Relaxed crystal structures

NaCuS (P4/nmm), relaxed in PBE:
{"group": "P4/nmm", "origin": 2, "cell": {"a": 3.922, "c": 6.661}, "sites": [["Cu", "2a", 0.75, 0.25, 0], ["S", "2c", 0.25, 0.25, 0.219], ["Na", "2c", 0.25, 0.25, 0.6555]]}

SrCuAs (P63/mmc), relaxed in r2SCAN+rVV10:
{"group": "P6_3/mmc", "cell": {"a": 4.232, "c": 8.501}, "sites": [["Sr", "2a", 0, 0, 0], ["Cu", "2d", "1/3", "2/3", 0.75], ["As", "2c", "1/3", "2/3", 0.25]]}

CaMgCu2As2 (P-3m1), relaxed in PBE:
{"group": "P-3m1", "cell": {"a": 4.155, "c": 7.425}, "sites": [["Ca", "1a", 0, 0, 0], ["Mg", "1b", 0, 0, 0.5], ["As", "2d", "1/3", "2/3", 0.2579], ["Cu", "2d", "1/3", "2/3", 0.7004]]}

KCuS (R32), relaxed in r2SCAN+rVV10:
{"group": "R32", "cell": {"a": 7.448, "c": 14.086}, "sites": [["Cu", "9d", 0.2018, 0, 0], ["S", "9d", 0.6686, 0, 0], ["K", "6c", 0, 0, 0.2039], ["K", "3b", 0, 0, 0.5]]}

LiCuSe (P63mc), relaxed in PBE:
{"group": "P6_3mc", "cell": {"a": 4.09, "c": 6.621}, "sites": [["Li", "2a", 0, 0, 0.05], ["Cu", "2b", "1/3", "2/3", 0.8483], ["Se", "2b", "1/3", "2/3", 0.2307]]}

CsCu3Te2 (P-3m1), relaxed in r2SCAN+rVV10:
{"group": "P-3m1", "cell": {"a": 5.261, "c": 8.265}, "sites": [["Cs", "1a", 0, 0, 0], ["Cu", "3f", 0.5, 0, 0.5], ["Te", "2d", "1/3", "2/3", 0.2645]]}

KCu3S2 (P-3m1), relaxed in PBE:
{"group": "P-3m1", "cell": {"a": 5.279, "c": 6.135}, "sites": [["K", "1a", 0, 0, 0], ["Cu", "3f", 0.5, 0, 0.5], ["S", "2d", "1/3", "2/3", 0.2455]]}
